Relaxed crystal structures

Zr3Sb4O12 (Ccc2), relaxed in HSE06:
{"group": "Ccc2", "cell": {"a": 5.706, "b": 33.838, "c": 6.064}, "sites": [["Zr", "4c", 0.25, 0.25, 0], ["Zr", "8d", 0.2295, 0.1248, 0.0041], ["Sb", "8d", 0.2174, 0.316, 0.3957], ["Sb", "8d", 0.2494, 0.4663, 0.3066], ["O", "4a", 0, 0, 0.1787], ["O", "4b", 0, 0.5, 0.1821], ["O", "8d", 0.0062, 0.3571, 0.7844], ["O", "8d", 0.0142, 0.2624, 0.2938], ["O", "8d", 0.0444, 0.1319, 0.3059], ["O", "8d", 0.2034, 0.1908, 0.0752], ["O", "8d", 0.2354, 0.4318, 0.0367]]}

Ti3As4O12 (Ccc2), relaxed in HSE06:
{"group": "Ccc2", "cell": {"a": 5.418, "b": 30.995, "c": 6.008}, "sites": [["Ti", "4c", 0.25, 0.25, 0], ["Ti", "8d", 0.1992, 0.1241, 0.0212], ["As", "8d", 0.1866, 0.3155, 0.6251], ["As", "8d", 0.249, 0.4681, 0.7574], ["O", "4a", 0, 0, 0.3709], ["O", "4b", 0, 0.5, 0.3659], ["O", "8d", 0.0003, 0.2635, 0.6898], ["O", "8d", 0.0273, 0.355, 0.1993], ["O", "8d", 0.0316, 0.1258, 0.7283], ["O", "8d", 0.2066, 0.1917, 0.91], ["O", "8d", 0.2313, 0.4319, 0.9946]]}

Bi4Zr3O12 (Ccc2), relaxed in HSE06:
{"group": "Ccc2", "cell": {"a": 5.662, "b": 34.944, "c": 5.81}, "sites": [["Bi", "8d", 0.2421, 0.1842, 0], ["Bi", "8d", 0.2466, 0.035, 0.0941], ["Zr", "4c", 0.25, 0.25, 0.4237], ["Zr", "8d", 0.2448, 0.375, 0.4238], ["O", "4a", 0, 0, 0.2665], ["O", "4b", 0, 0.5, 0.2679], ["O", "8d", 0.0116, 0.2375, 0.1453], ["O", "8d", 0.0185, 0.1446, 0.6771], ["O", "8d", 0.0564, 0.3698, 0.109], ["O", "8d", 0.1656, 0.3082, 0.3678], ["O", "8d", 0.212, 0.0705, 0.4076]]}

Ti3Sb4O12 (Ccc2), relaxed in HSE06:
{"group": "Ccc2", "cell": {"a": 5.547, "b": 31.834, "c": 5.899}, "sites": [["Ti", "4c", 0.25, 0.25, 0], ["Ti", "8d", 0.2177, 0.1263, 0.0042], ["Sb", "8d", 0.2134, 0.3155, 0.5834], ["Sb", "8d", 0.249, 0.4629, 0.6757], ["O", "4a", 0, 0, 0.3086], ["O", "4b", 0, 0.5, 0.3093], ["O", "8d", 0.0032, 0.2583, 0.6865], ["O", "8d", 0.0194, 0.359, 0.1923], ["O", "8d", 0.0356, 0.1317, 0.6969], ["O", "8d", 0.2221, 0.1916, 0.9177], ["O", "8d", 0.2431, 0.4286, 0.9679]]}
